Relaxed crystal structures

Y5HfIr6 (Cmmm), relaxed in r2SCAN:
{"group": "Cmmm", "cell": {"a": 4.708, "b": 14.162, "c": 7.014}, "sites": [["Y", "2a", 0, 0, 0], ["Y", "4i", 0, 0.3339, 0], ["Y", "4j", 0, 0.3322, 0.5], ["Hf", "2d", 0, 0, 0.5], ["Ir", "4l", 0, 0.5, 0.2687], ["Ir", "8n", 0, 0.1601, 0.2574]]}

Hf2TcIr (Fm-3m), relaxed in r2SCAN:
{"group": "Fm-3m", "cell": {"a": 6.498}, "sites": [["Hf", "8c", 0.25, 0.25, 0.25], ["Tc", "4a", 0, 0, 0], ["Ir", "4b", 0.5, 0.5, 0.5]]}

Hf2IrGe (P21/m), relaxed in r2SCAN:
{"group": "P2_1/m", "cell": {"a": 5.373, "b": 3.982, "c": 7.472, "beta": 110.23}, "sites": [["Hf", "2e", 0.1831, 0.25, 0.4125], ["Hf", "2e", 0.7372, 0.25, 0.9391], ["Ir", "2e", 0.1287, 0.25, 0.7887], ["Ge", "2e", 0.6097, 0.25, 0.2934]]}
